Relaxed structures from a DFT study of these cases:
- an O vacancy with added N near the interface of amorphous SiO2 on amorphous InGaZnO4 (model 2)
- an O vacancy near the interface of amorphous SiO2 on amorphous InGaZnO4 (model 2)

They can include metastable forms and reference structures, such as a clean host or a free molecule. Learned potentials proposed many of the starting structures, and made any amorphous part.

A periodic cell (Ga20In20NO149Si35Zn20, charge +2, net moment 1 μB), relaxed in HSE06:
245
Lattice="11 0 0 0 11 0 0 0 26.7144" pbc="T T T"
Zn 8.78 1.69 0
In 0.148 8.982 0.013
O 6.854 1.468 0.107
O 3.647 8.982 0.164
O 10.304 0.101 0.312
O 7.089 3.919 0.547
O 6.678 6.944 0.776
O 6.94 9.53 0.805
Zn 5.849 0.08 0.871
Zn 10.512 4.185 1.094
Ga 2.62 10.524 1.114
Zn 2.706 7.545 1.22
O 9.829 8.338 1.513
O 9.468 2.547 1.614
O 3.943 6.186 1.708
O 4.273 0.022 1.83
Zn 2.277 2.596 1.806
O 1.537 9.185 1.772
O 9.098 5.482 1.951
O 1.616 0.858 2.089
O 1.015 4.121 2.237
Zn 10.587 0.969 2.422
Zn 10.633 6.91 2.48
In 8.273 9.268 2.496
In 7.832 3.403 2.624
In 5.683 6.622 2.607
O 1.487 6.904 2.935
O 3.474 3.352 3.039
In 2.806 5.289 3.229
O 9.053 10.982 3.277
O 6.56 2.017 3.418
O 7.421 7.593 3.489
Ga 4.635 10.261 3.507
O 6.764 5.051 3.608
Ga 1.71 8.645 3.628
O 3.613 8.751 3.697
O 6.476 10.196 3.742
Ga 8.5 5.939 3.8
Zn 4.761 2.416 4.064
In 0.164 3.703 4.098
O 0.186 1.704 4.206
Zn 1.941 0.863 4.328
O 9.143 4.058 4.301
O 4.449 6.256 4.423
O 10.052 6.703 4.42
O 3.912 0.602 4.536
Ga 7.293 0.733 4.534
O 0.97 10.057 4.586
Zn 10.084 0.061 5.067
O 1.611 4.769 5.173
Zn 6.907 8.613 5.221
Ga 5.737 5.153 5.342
Ga 3.736 7.726 5.471
O 1.817 7.835 5.524
O 8.669 1.342 5.619
O 4.594 3.666 5.647
O 8.463 9.522 5.927
O 5.066 9.021 5.958
O 6.617 6.723 6.138
O 6.223 0.964 6.241
O 2.329 1.885 6.214
Ga 2.805 3.682 6.204
In 0.244 6.449 6.175
In 9.011 3.269 6.402
O 7.071 4.235 6.369
Ga 1.125 9.534 6.454
In 4.368 0.048 6.562
O 0.017 0.018 6.852
O 9.556 5.327 7.014
O 3.95 6.691 7.033
Zn 7.937 0.481 7.344
Zn 6.146 2.743 7.287
O 10.895 3.076 7.306
Ga 7.764 5.819 7.303
O 2.725 9.909 7.262
Ga 0.884 1.532 7.378
O 10.901 8.363 7.41
Zn 5.536 7.714 7.55
Ga 9.068 8.873 7.522
O 2.806 4.163 7.95
O 8.048 2.341 8.123
O 1.038 6.123 8.187
O 8.246 7.415 8.278
Ga 2.944 6.016 8.401
O 4.417 0.659 8.589
Zn 10.992 4.512 8.654
O 8.399 10.158 8.685
Zn 3.319 2.536 8.907
O 5.403 3.109 9.012
O 7.173 5.305 9.029
O 5.418 8.812 9.031
O 1.632 1.496 9.05
Ga 0.638 7.859 9.243
In 3.524 9.742 9.197
O 2.545 7.766 9.534
Ga 8.592 2.725 9.832
O 4.195 5.837 9.799
Ga 8.691 6.223 9.802
Ga 5.654 4.699 9.915
O 0.469 9.611 10.022
Zn 9.767 10.574 10.031
O 9.946 1.519 10.118
O 9.479 4.415 10.101
O 10.283 7.128 10.22
In 5.288 1.4 10.425
In 6.91 8.934 10.414
Ga 0.668 1.987 10.518
O 1.019 3.801 10.839
O 3.689 2.657 10.858
O 7.345 2.166 11.103
O 3.428 10.576 11.065
Ga 3.681 7.084 11.163
O 7.835 7.123 11.175
O 6.038 10.677 11.302
O 8.642 9.738 11.496
Ga 2.705 3.899 11.684
O 5.928 4.765 11.732
In 1.514 10.115 11.742
Zn 10.559 4.666 11.924
O 5.288 7.909 11.865
O 0.881 1.107 12.098
O 2.988 5.666 12.235
In 9.61 7.96 12.25
O 2.674 8.255 12.276
In 7.552 0.398 12.476
Zn 6.893 3.399 12.692
O 10.742 6.32 12.803
In 6.667 6.412 12.797
In 4.311 9.658 12.784
Zn 1.424 7.044 13.184
O 0.266 9.066 13.275
O 2.55 3.421 13.446
O 6.135 1.848 13.489
O 10.305 3.452 13.599
O 8.049 4.727 13.565
O 8.13 7.585 13.825
O 2.397 10.477 13.787
O 8.928 0.64 13.862
In 0.916 2.102 13.897
O 5.557 10.492 14.158
In 3.428 5.072 14.282
O 5.238 6.218 14.401
Si 1.093 9.847 14.475
Si 9.147 4.07 14.589
Si 5.568 0.994 14.76
O 0.129 0.057 14.988
O 2.136 6.502 15.06
Si 9.492 10.932 15.162
O 4.124 1.536 15.263
O 8.292 2.977 15.424
Si 8.132 8.075 15.371
O 8.985 9.43 15.374
O 3.988 8.233 15.593
O 1.604 2.438 15.737
Si 5.26 7.234 15.701
O 1.394 8.899 15.734
O 9.832 4.972 15.766
O 6.56 8.147 15.782
O 6.571 1.116 16.032
Si 2.486 7.762 16.036
Si 3.121 2.409 16.161
O 3.817 3.989 16.163
O 9.152 0.737 16.506
Si 7.956 1.813 16.486
O 8.776 7.156 16.506
O 5.04 6.221 16.943
Si 9.365 5.785 17.091
Si 4.618 4.742 17.421
O 2.517 7.499 17.61
O 3.124 1.985 17.705
O 5.901 3.886 17.786
O 7.924 2.369 17.995
O 8.244 5 17.951
O 10.534 6.158 18.143
O 0.733 0.793 18.445
Si 7.353 3.778 18.495
O 3.639 4.817 18.676
Si 2.003 1.772 18.837
Si 2.543 7.917 19.17
O 9.852 9.779 19.262
O 1.37 3.156 19.373
O 2.952 9.455 19.417
Si 10.843 0.046 19.585
Si 10.831 6.551 19.689
O 1.096 7.541 19.752
O 2.888 1.064 19.998
O 3.615 7.054 19.995
O 7.241 3.761 20.099
Si 3.776 5.47 20.158
O 9.903 1.113 20.39
O 9.658 7.414 20.41
O 0.102 5.175 20.512
Si 2.548 10.577 20.517
Si 9.272 8.971 20.583
Si 1.232 4.037 20.715
O 0.95 10.507 20.653
O 5.229 5.278 20.765
O 7.687 9.017 20.973
O 2.636 4.772 21.058
Si 6.43 4.397 21.337
Si 9.376 0.534 21.811
O 9.808 9.931 21.838
O 0.917 3.028 21.946
O 7.765 0.476 21.98
O 3.212 10.4 21.953
O 7.397 5.368 22.158
O 5.76 3.239 22.251
Si 7.26 9.938 22.262
O 5.674 9.821 22.383
O 10.017 1.448 22.974
Si 4.393 10.544 23.013
Si 0.396 2.24 23.224
O 4.811 1.058 23.399
O 8.871 7.261 23.375
O 9.592 4.835 23.453
Si 8.248 5.76 23.454
Si 5.188 2.603 23.59
O 7.88 9.589 23.74
O 1.403 1.164 23.946
O 3.815 3.299 24.18
O 0.924 5.827 24.328
Si 8.918 8.522 24.379
O 3.883 9.827 24.361
O 0.265 3.255 24.49
Si 10.714 4.773 24.582
O 6.309 2.846 24.757
O 7.418 5.526 24.795
O 3.226 7.271 24.844
O 10.346 9.034 24.858
Si 2.041 6.309 25.399
O 5.647 8.3 25.419
Si 4.047 8.588 25.367
Si 1.296 1.088 25.553
Si 3.327 3.458 25.702
O 8.221 7.992 25.804
O 2.7 4.908 25.977
O 10.098 4.933 26.091
N 10.568 1.091 26.156
O 2.211 2.325 26.227
O 1.779 10.697 26.166
Si 6.184 2.91 26.363
Si 6.792 8.243 26.524
O 1.293 7.112 26.593
O 4.595 3.099 26.689
In 8.163 5.688 26.664

A periodic cell (Ga20In20NO149Si35Zn20, charge +1), relaxed in HSE06:
245
Lattice="11 0 0 0 11 0 0 0 26.7144" pbc="T T T"
In 8.286 5.633 0.03
In 0.107 9.137 0.035
O 6.829 1.427 0.097
Zn 8.759 1.441 0.146
O 3.651 9.013 0.167
O 10.336 0.269 0.489
Zn 10.748 3.39 0.614
O 7.154 3.89 0.551
Zn 5.832 0.03 0.85
O 6.715 6.895 0.783
O 6.934 9.488 0.822
Ga 2.624 10.537 1.134
Zn 2.663 7.571 1.207
O 9.838 8.356 1.518
O 9.384 2.476 1.75
Zn 2.371 2.584 1.745
O 3.916 6.226 1.695
O 4.284 0.019 1.838
O 1.521 9.203 1.783
O 0.985 4.033 2.019
O 9.038 5.524 2.037
O 1.706 0.865 2.166
Zn 10.584 0.891 2.424
Zn 10.601 6.783 2.353
In 8.265 9.225 2.515
In 7.822 3.459 2.645
In 5.666 6.612 2.593
O 1.432 6.878 2.91
O 3.509 3.384 3.006
In 2.78 5.288 3.194
O 6.558 2.034 3.424
O 8.979 10.941 3.353
O 7.36 7.61 3.527
Ga 4.601 10.258 3.516
O 6.725 5.066 3.639
Ga 1.639 8.625 3.621
O 3.55 8.764 3.713
In 0.074 3.695 3.835
Ga 8.468 5.988 3.828
O 6.432 10.183 3.755
Zn 4.764 2.421 4.06
O 0.159 1.708 4.188
Zn 1.925 0.866 4.283
O 9.128 4.104 4.348
O 4.407 6.26 4.415
O 10.01 6.781 4.432
O 3.891 0.615 4.534
Ga 7.322 0.717 4.472
O 0.922 10.052 4.592
Zn 10.101 0.128 5.075
O 1.524 4.707 5.078
Zn 6.845 8.639 5.234
Ga 5.693 5.15 5.346
Ga 3.691 7.725 5.454
O 1.769 7.819 5.515
O 8.646 1.35 5.617
O 4.541 3.671 5.634
O 5.01 9.02 5.971
O 8.349 9.564 6.028
Ga 2.733 3.667 6.145
In 0.208 6.413 6.123
O 6.195 0.954 6.238
O 2.304 1.859 6.222
O 6.579 6.716 6.161
In 9.009 3.265 6.385
O 7.039 4.226 6.379
Ga 1.085 9.526 6.45
In 4.325 0.064 6.549
O 10.982 0.014 6.877
O 3.906 6.693 7.025
O 9.526 5.323 7.056
Zn 7.895 0.423 7.301
Zn 6.147 2.708 7.277
Ga 7.72 5.798 7.317
O 2.685 9.907 7.262
Ga 0.865 1.526 7.391
O 10.854 3.051 7.359
O 10.863 8.36 7.42
Zn 5.489 7.713 7.542
Ga 9.038 8.854 7.551
O 2.763 4.15 7.901
O 8.039 2.301 8.116
O 1.011 6.124 8.161
O 8.204 7.405 8.307
Ga 2.912 5.987 8.378
O 4.393 0.641 8.588
Zn 10.925 4.539 8.616
O 8.36 10.13 8.747
Zn 3.304 2.548 8.883
O 5.382 3.091 8.998
O 5.391 8.781 9.049
O 1.627 1.49 9.063
O 7.151 5.282 9.05
Ga 0.621 7.848 9.226
In 3.504 9.729 9.184
O 2.528 7.754 9.533
Ga 8.579 2.713 9.813
O 4.146 5.795 9.797
Ga 8.669 6.211 9.811
Ga 5.622 4.675 9.915
O 0.47 9.601 10.026
Zn 9.786 10.582 10.03
O 9.937 1.52 10.149
O 9.461 4.409 10.112
O 10.271 7.117 10.218
In 6.979 8.977 10.318
In 5.262 1.378 10.412
Ga 0.664 1.996 10.523
O 3.684 2.665 10.847
O 1.016 3.798 10.876
O 7.33 2.167 11.094
Ga 3.66 7.078 11.147
O 3.437 10.576 11.059
O 7.825 7.151 11.168
O 6.055 10.663 11.284
O 8.67 9.75 11.511
Ga 2.708 3.9 11.69
O 5.908 4.766 11.734
In 1.52 10.112 11.742
Zn 10.549 4.671 11.918
O 5.256 7.883 11.874
O 0.888 1.104 12.1
O 2.973 5.67 12.246
In 9.607 7.961 12.245
O 2.656 8.258 12.266
In 7.568 0.407 12.452
Zn 6.891 3.403 12.678
O 10.733 6.321 12.811
In 6.647 6.431 12.773
In 4.331 9.645 12.759
Zn 1.419 7.044 13.18
O 0.264 9.063 13.287
O 6.147 1.845 13.486
O 2.578 3.414 13.457
O 10.312 3.453 13.606
O 8.053 4.727 13.551
O 8.123 7.583 13.825
O 2.402 10.475 13.788
O 8.925 0.665 13.86
In 0.928 2.107 13.892
O 5.557 10.488 14.155
In 3.435 5.079 14.282
O 5.249 6.212 14.413
Si 1.097 9.848 14.475
Si 9.149 4.077 14.582
Si 5.578 0.99 14.752
O 0.129 0.059 14.988
O 2.141 6.505 15.068
Si 9.492 10.948 15.153
O 4.136 1.537 15.255
O 8.289 2.997 15.431
Si 8.137 8.082 15.365
O 8.968 9.45 15.361
O 3.999 8.229 15.605
O 1.614 2.436 15.738
Si 5.269 7.228 15.71
O 1.406 8.907 15.741
O 9.838 4.985 15.756
O 6.571 8.138 15.801
O 6.577 1.122 16.032
Si 2.495 7.766 16.042
Si 3.133 2.406 16.155
O 3.827 3.986 16.17
O 9.157 0.752 16.501
Si 7.959 1.826 16.487
O 8.814 7.182 16.5
O 5.05 6.217 16.954
Si 9.379 5.8 17.081
Si 4.626 4.737 17.429
O 2.524 7.506 17.618
O 3.142 1.967 17.697
O 5.908 3.885 17.809
O 8.24 5.022 17.923
O 7.935 2.384 17.999
O 10.541 6.151 18.149
O 0.751 0.782 18.448
Si 7.37 3.799 18.498
O 3.65 4.811 18.685
Si 2.023 1.761 18.833
Si 2.558 7.91 19.181
O 9.876 9.768 19.27
O 1.399 3.153 19.357
O 2.969 9.446 19.439
Si 10.861 0.04 19.591
Si 10.844 6.536 19.698
O 1.113 7.522 19.762
O 2.909 1.055 19.994
O 3.634 7.047 19.998
O 7.296 3.821 20.104
Si 3.795 5.463 20.168
O 9.923 1.105 20.394
O 9.675 7.407 20.419
O 0.119 5.153 20.51
Si 2.566 10.575 20.533
Si 9.293 8.967 20.596
Si 1.255 4.015 20.713
O 0.968 10.503 20.659
O 5.249 5.277 20.773
O 7.706 9.025 20.972
O 2.652 4.765 21.061
Si 6.471 4.425 21.354
Si 9.412 0.535 21.827
O 9.831 9.926 21.847
O 0.96 2.975 21.916
O 7.8 0.485 21.984
O 3.217 10.412 21.975
O 5.824 3.237 22.238
O 7.396 5.405 22.212
O 5.682 9.863 22.346
Si 7.272 9.952 22.257
O 10.067 1.448 22.978
Si 4.414 10.576 23.019
Si 0.456 2.227 23.235
O 4.824 1.093 23.385
O 9.617 4.844 23.45
O 8.907 7.281 23.399
Si 8.281 5.779 23.499
Si 5.242 2.627 23.589
O 7.862 9.587 23.735
O 1.444 1.178 23.998
O 3.893 3.37 24.161
O 0.911 5.898 24.314
O 0.372 3.312 24.438
Si 8.921 8.551 24.398
O 3.948 9.865 24.382
Si 10.749 4.795 24.573
O 6.374 2.836 24.747
O 3.217 7.327 24.82
O 7.503 5.543 24.867
O 10.326 9.126 24.868
Si 2.027 6.374 25.39
O 5.65 8.265 25.444
Si 4.061 8.611 25.378
Si 1.292 1.175 25.622
Si 3.399 3.536 25.685
O 8.239 8.011 25.813
O 2.718 4.968 25.932
O 10.182 4.843 26.108
O 2.343 2.365 26.222
O 1.756 10.749 26.205
N 10.729 1.467 26.335
Si 6.246 2.909 26.356
Si 6.808 8.195 26.538
O 1.276 7.193 26.564
O 4.671 3.203 26.668

A periodic cell (Ga20In20NO149Si35Zn20, charge +1), relaxed in HSE06:
245
Lattice="11 0 0 0 11 0 0 0 26.7144" pbc="T T T"
In 0.113 9.107 0.031
O 6.892 1.512 0.111
O 3.659 8.987 0.171
O 10.334 0.091 0.519
O 7.079 3.978 0.556
O 6.683 6.974 0.788
O 6.949 9.556 0.802
Zn 5.895 0.137 0.892
Zn 10.498 4.065 1.013
Ga 2.647 10.534 1.119
Zn 2.683 7.559 1.211
O 9.83 8.331 1.525
Zn 2.298 2.615 1.715
O 9.413 2.554 1.653
O 3.93 6.203 1.705
O 4.317 0.004 1.828
O 1.557 9.196 1.793
O 9.108 5.49 1.961
O 1.725 0.867 2.147
O 1.003 4.121 2.182
Zn 10.587 0.939 2.324
Zn 10.634 6.866 2.434
In 8.274 9.248 2.491
In 7.799 3.405 2.614
In 5.673 6.619 2.604
O 1.472 6.894 2.945
O 3.46 3.347 3.026
In 2.79 5.279 3.204
O 8.967 10.972 3.342
O 6.547 1.99 3.403
O 7.409 7.582 3.503
Ga 4.628 10.247 3.501
O 6.75 5.044 3.61
Ga 1.693 8.643 3.622
O 3.598 8.744 3.72
Ga 8.499 5.939 3.792
O 6.453 10.151 3.757
Zn 4.75 2.396 4.044
In 0.132 3.679 4.017
O 0.16 1.679 4.134
Zn 1.946 0.858 4.235
O 9.131 4.071 4.319
O 4.434 6.244 4.423
O 10.036 6.725 4.427
O 3.908 0.589 4.535
Ga 7.352 0.692 4.461
O 0.952 10.051 4.592
Zn 10.127 0.13 5.04
O 1.568 4.741 5.149
Zn 6.878 8.61 5.221
Ga 5.723 5.136 5.336
Ga 3.718 7.711 5.465
O 1.8 7.828 5.535
O 8.664 1.343 5.616
O 4.577 3.65 5.631
O 5.041 8.999 5.984
O 8.374 9.549 6.014
In 0.239 6.429 6.141
O 6.603 6.706 6.149
O 6.217 0.943 6.233
O 2.299 1.873 6.188
Ga 2.781 3.664 6.168
In 8.995 3.255 6.39
O 7.054 4.22 6.381
Ga 1.108 9.531 6.448
In 4.36 0.035 6.545
O 10.993 0.012 6.861
O 9.543 5.32 7.045
O 3.931 6.674 7.033
Zn 7.915 0.416 7.295
Zn 6.146 2.696 7.272
O 10.868 3.055 7.314
Ga 7.741 5.799 7.312
O 2.703 9.915 7.268
Ga 0.877 1.524 7.37
O 10.883 8.357 7.418
Zn 5.514 7.699 7.546
Ga 9.056 8.853 7.544
O 2.794 4.14 7.923
O 8.044 2.295 8.12
O 1.027 6.114 8.174
O 8.223 7.402 8.302
Ga 2.929 5.982 8.388
O 4.412 0.64 8.585
Zn 10.927 4.53 8.598
O 8.373 10.127 8.739
Zn 3.319 2.528 8.89
O 1.629 1.493 9.046
O 5.401 3.089 9.001
O 7.164 5.285 9.044
O 5.407 8.774 9.049
Ga 0.634 7.843 9.231
In 3.522 9.726 9.186
O 2.541 7.751 9.535
Ga 8.586 2.708 9.815
O 4.163 5.794 9.803
Ga 8.682 6.209 9.81
Ga 5.638 4.675 9.912
O 0.476 9.598 10.021
Zn 9.792 10.579 10.03
O 9.947 1.516 10.136
O 9.473 4.403 10.103
O 10.281 7.114 10.22
In 6.99 8.973 10.32
In 5.285 1.379 10.41
Ga 0.673 1.99 10.514
O 3.695 2.65 10.85
O 1.026 3.789 10.876
O 7.343 2.16 11.101
O 3.44 10.567 11.058
Ga 3.669 7.073 11.151
O 7.833 7.144 11.167
O 6.06 10.657 11.281
O 8.675 9.745 11.509
Ga 2.719 3.89 11.688
O 5.922 4.759 11.731
In 1.524 10.105 11.738
Zn 10.56 4.663 11.916
O 5.263 7.88 11.876
O 0.89 1.097 12.092
O 2.979 5.661 12.243
In 9.612 7.956 12.247
O 2.66 8.249 12.268
In 7.563 0.396 12.461
Zn 6.896 3.396 12.684
O 10.736 6.313 12.811
In 6.654 6.425 12.774
In 4.331 9.638 12.759
Zn 1.423 7.035 13.179
O 0.266 9.059 13.279
O 6.139 1.842 13.486
O 2.584 3.404 13.453
O 10.314 3.448 13.605
O 8.056 4.722 13.557
O 8.127 7.579 13.825
O 2.402 10.472 13.784
O 8.923 0.646 13.865
In 0.93 2.099 13.884
O 5.556 10.484 14.15
In 3.438 5.072 14.278
O 5.252 6.205 14.409
Si 1.098 9.843 14.47
Si 9.151 4.067 14.585
Si 5.572 0.986 14.753
O 0.13 0.051 14.986
O 2.141 6.496 15.064
Si 9.494 10.933 15.158
O 4.131 1.526 15.269
O 8.291 2.979 15.424
Si 8.136 8.071 15.367
O 8.98 9.432 15.371
O 3.997 8.223 15.596
O 1.608 2.429 15.73
Si 5.268 7.224 15.705
O 1.404 8.898 15.733
O 9.834 4.968 15.768
O 6.567 8.138 15.793
O 6.576 1.108 16.027
Si 2.493 7.759 16.036
Si 3.124 2.405 16.157
O 3.822 3.984 16.162
O 9.156 0.738 16.504
Si 7.958 1.811 16.483
O 8.793 7.159 16.503
O 5.047 6.213 16.949
Si 9.366 5.783 17.092
Si 4.616 4.734 17.425
O 2.52 7.503 17.611
O 3.122 1.991 17.704
O 5.894 3.876 17.803
O 8.232 5.002 17.939
O 7.923 2.368 17.992
O 10.527 6.147 18.155
O 0.74 0.791 18.447
Si 7.353 3.777 18.499
O 3.627 4.816 18.671
Si 2.007 1.772 18.842
Si 2.548 7.915 19.173
O 9.862 9.777 19.268
O 1.375 3.151 19.39
O 2.963 9.451 19.426
Si 10.852 0.045 19.59
Si 10.833 6.545 19.701
O 1.101 7.534 19.751
O 2.902 1.06 19.991
O 3.621 7.05 19.992
O 7.261 3.77 20.103
Si 3.778 5.465 20.155
O 9.918 1.115 20.391
O 9.665 7.418 20.418
O 0.111 5.17 20.522
Si 2.56 10.578 20.525
Si 9.281 8.977 20.598
Si 1.24 4.029 20.738
O 5.239 5.272 20.739
O 0.963 10.503 20.651
O 7.697 9.033 20.983
O 2.645 4.772 21.061
Si 6.439 4.404 21.34
Si 9.401 0.547 21.823
O 9.825 9.939 21.844
O 7.787 0.494 21.976
O 0.94 3.023 21.968
O 3.222 10.414 21.96
O 5.763 3.249 22.246
O 7.386 5.386 22.166
Si 7.269 9.962 22.27
O 5.682 9.855 22.375
O 10.047 1.46 22.973
Si 4.402 10.57 23.024
Si 0.422 2.249 23.269
O 4.821 1.083 23.401
O 9.595 4.882 23.443
O 8.839 7.297 23.364
Si 8.24 5.789 23.463
Si 5.197 2.627 23.6
O 7.882 9.622 23.748
O 1.43 1.217 24.02
O 3.831 3.332 24.181
O 0.924 5.869 24.317
Si 8.918 8.546 24.385
O 3.9 9.85 24.368
O 0.262 3.304 24.492
Si 10.715 4.816 24.576
O 6.331 2.87 24.751
O 7.426 5.549 24.809
O 3.224 7.302 24.831
O 10.353 9.029 24.849
Si 2.032 6.351 25.399
O 5.651 8.312 25.417
Si 4.049 8.607 25.373
Si 1.225 1.132 25.641
Si 3.341 3.493 25.708
O 8.218 8.014 25.806
O 2.708 4.949 25.962
O 10.106 4.981 26.086
N 10.621 1.178 26.231
O 1.795 10.732 26.197
O 2.25 2.368 26.265
Si 6.216 2.949 26.361
Si 6.79 8.269 26.528
O 1.283 7.164 26.581
Zn 8.84 1.598 26.682
O 4.626 3.147 26.68
In 8.184 5.723 26.682

A periodic cell (Ga20In20NO149Si35Zn20, net moment 1 μB), relaxed in HSE06:
245
Lattice="11 0 0 0 11 0 0 0 26.7144" pbc="T T T"
O 6.966 1.395 0.14
In 8.35 5.7 0.068
In 10.986 9.042 0.084
O 3.519 9.062 0.118
Zn 9.012 1.163 0.169
O 7.267 3.885 0.525
Zn 10.721 3.487 0.636
O 6.716 6.869 0.736
O 6.815 9.438 0.91
Zn 5.884 0.106 0.96
O 9.746 10.567 0.988
Ga 2.545 10.536 1.108
Zn 2.669 7.574 1.222
O 9.77 7.862 1.349
Zn 2.331 2.581 1.734
O 3.971 6.274 1.716
O 4.229 0.02 1.803
O 9.502 2.396 1.818
O 1.457 9.183 1.8
O 0.987 4.089 2.044
O 1.626 0.868 2.147
O 9.048 5.34 2.079
Zn 10.709 6.541 2.346
In 8.503 9.241 2.274
Zn 10.533 0.753 2.451
In 7.895 3.432 2.611
In 5.734 6.662 2.599
O 1.493 6.845 2.938
O 3.523 3.362 2.956
In 2.848 5.274 3.203
O 6.593 2.027 3.395
O 7.461 7.65 3.455
Ga 4.551 10.275 3.489
O 8.92 10.815 3.549
O 6.753 5.08 3.648
Ga 1.628 8.596 3.635
O 3.522 8.773 3.729
In 0.065 3.619 3.829
Ga 8.488 5.994 3.819
O 6.348 10.205 3.772
Zn 4.795 2.418 4.023
O 0.158 1.648 4.245
Zn 1.904 0.824 4.261
Ga 7.349 0.676 4.43
O 9.146 4.072 4.398
O 4.437 6.277 4.424
O 10.066 6.719 4.419
O 3.847 0.639 4.508
O 0.913 10.014 4.614
O 1.536 4.657 5.084
Zn 6.874 8.694 5.12
Zn 10.077 0.113 5.154
Ga 5.727 5.157 5.333
Ga 3.708 7.73 5.463
O 1.779 7.791 5.546
O 4.552 3.677 5.589
O 8.609 1.351 5.65
O 5.018 9.027 5.973
Ga 2.761 3.644 6.144
In 0.241 6.357 6.111
O 6.631 6.731 6.138
O 8.294 9.576 6.115
O 6.155 0.973 6.259
O 2.352 1.833 6.292
In 9.007 3.25 6.4
O 7.035 4.23 6.411
In 4.293 0.086 6.527
Ga 1.089 9.496 6.463
O 10.996 10.99 6.919
O 3.946 6.704 7.043
O 9.54 5.317 7.098
Zn 7.843 0.389 7.29
Zn 6.151 2.698 7.282
Ga 7.726 5.798 7.324
O 2.687 9.897 7.272
Ga 0.879 1.51 7.411
O 10.855 3.028 7.389
O 10.861 8.344 7.445
Zn 5.546 7.757 7.496
Ga 9.04 8.842 7.583
O 2.804 4.141 7.9
O 8.04 2.28 8.138
O 1.04 6.111 8.169
O 8.204 7.399 8.344
Ga 2.945 5.975 8.371
O 4.398 0.626 8.601
Zn 10.92 4.542 8.607
O 8.362 10.122 8.791
Zn 3.312 2.528 8.882
O 5.393 3.08 9.013
O 1.631 1.478 9.091
O 7.166 5.269 9.068
O 5.412 8.749 9.064
Ga 0.636 7.829 9.228
In 3.537 9.711 9.177
O 2.544 7.751 9.551
Ga 8.591 2.707 9.816
O 4.144 5.771 9.819
Ga 8.681 6.198 9.821
Ga 5.632 4.667 9.92
Zn 9.812 10.583 10.033
O 9.475 4.4 10.133
O 0.475 9.579 10.051
O 9.943 1.517 10.196
O 10.295 7.089 10.233
In 7.021 8.984 10.297
In 5.273 1.362 10.409
Ga 0.674 1.998 10.542
O 3.694 2.647 10.859
O 1.034 3.793 10.908
O 7.344 2.167 11.105
Ga 3.666 7.079 11.146
O 3.462 10.561 11.061
O 7.846 7.153 11.178
O 6.081 10.654 11.295
O 8.7 9.75 11.531
Ga 2.735 3.899 11.694
O 5.914 4.763 11.747
In 1.546 10.107 11.744
Zn 10.564 4.68 11.917
O 5.261 7.87 11.889
O 0.91 1.097 12.116
In 9.629 7.96 12.245
O 2.978 5.673 12.256
O 2.671 8.257 12.282
In 7.611 0.416 12.435
Zn 6.906 3.401 12.679
O 10.744 6.319 12.835
In 6.661 6.435 12.769
In 4.363 9.643 12.754
Zn 1.433 7.046 13.184
O 0.281 9.063 13.301
O 6.184 1.835 13.493
O 2.616 3.414 13.466
O 10.334 3.453 13.616
O 8.07 4.725 13.557
O 8.136 7.585 13.83
O 2.422 10.478 13.798
O 8.941 0.678 13.874
In 0.957 2.114 13.893
O 5.566 10.479 14.175
In 3.46 5.091 14.277
O 5.274 6.218 14.423
Si 1.117 9.852 14.481
Si 9.17 4.081 14.584
Si 5.605 0.985 14.754
O 0.149 0.061 15.001
O 2.162 6.506 15.08
O 4.163 1.547 15.244
Si 9.512 10.956 15.16
O 8.313 3.007 15.449
Si 8.152 8.091 15.364
O 8.983 9.459 15.366
O 4.018 8.233 15.614
O 1.641 2.45 15.74
Si 5.291 7.238 15.715
O 9.864 4.996 15.752
O 6.589 8.152 15.809
O 1.425 8.912 15.751
O 6.596 1.127 16.042
Si 2.514 7.769 16.047
Si 3.165 2.418 16.142
O 3.865 3.995 16.166
O 9.176 0.757 16.512
Si 7.978 1.832 16.497
O 8.827 7.191 16.5
O 5.081 6.228 16.962
Si 9.406 5.813 17.075
Si 4.657 4.746 17.428
O 2.547 7.508 17.624
O 3.18 1.968 17.68
O 5.939 3.901 17.822
O 8.278 5.029 17.923
O 7.953 2.392 18.01
O 10.571 6.181 18.134
O 0.773 0.789 18.411
Si 7.404 3.814 18.508
O 3.67 4.82 18.676
Si 2.04 1.774 18.797
Si 2.586 7.916 19.186
O 9.89 9.78 19.238
O 1.417 3.178 19.293
O 3.003 9.452 19.436
Si 10.879 0.05 19.555
Si 10.865 6.554 19.689
O 1.142 7.531 19.769
O 2.916 1.073 19.968
O 3.663 7.048 19.999
O 7.343 3.858 20.112
Si 3.812 5.461 20.163
O 9.948 1.129 20.346
O 9.695 7.429 20.403
O 0.128 5.158 20.48
Si 2.581 10.594 20.513
Si 9.305 8.99 20.574
O 0.984 10.505 20.62
Si 1.265 4.017 20.666
O 5.257 5.25 20.775
O 7.717 9.052 20.941
O 2.653 4.768 21.036
Si 6.502 4.438 21.367
Si 9.418 0.571 21.779
O 0.974 2.94 21.831
O 9.842 9.963 21.81
O 7.801 0.526 21.89
O 3.227 10.453 21.955
O 5.902 3.226 22.243
O 7.383 5.449 22.229
Si 7.274 10.001 22.212
O 5.685 9.874 22.307
O 10.071 1.478 22.933
Si 4.428 10.596 23
Si 0.464 2.259 23.186
O 4.877 1.097 23.367
O 9.638 4.974 23.418
O 8.826 7.38 23.367
Si 8.273 5.858 23.51
Si 5.335 2.615 23.603
O 7.877 9.709 23.696
O 1.45 1.234 23.982
O 4 3.379 24.169
O 0.385 3.402 24.318
O 0.975 5.926 24.288
Si 8.885 8.636 24.386
O 3.922 9.895 24.35
Si 10.769 4.873 24.538
O 6.486 2.776 24.742
O 3.222 7.345 24.785
O 7.543 5.605 24.895
O 10.319 9.129 24.857
Si 2.079 6.361 25.39
Si 4.009 8.649 25.361
O 5.586 8.301 25.467
Si 1.28 1.283 25.607
Si 3.514 3.533 25.7
O 8.165 8.15 25.785
O 2.81 4.965 25.915
O 10.221 4.937 26.076
N 10.749 1.856 26.168
O 2.444 2.365 26.214
O 1.557 10.842 26.26
Si 6.386 2.859 26.362
Si 6.751 8.215 26.55
O 1.32 7.14 26.579
O 4.798 3.178 26.656
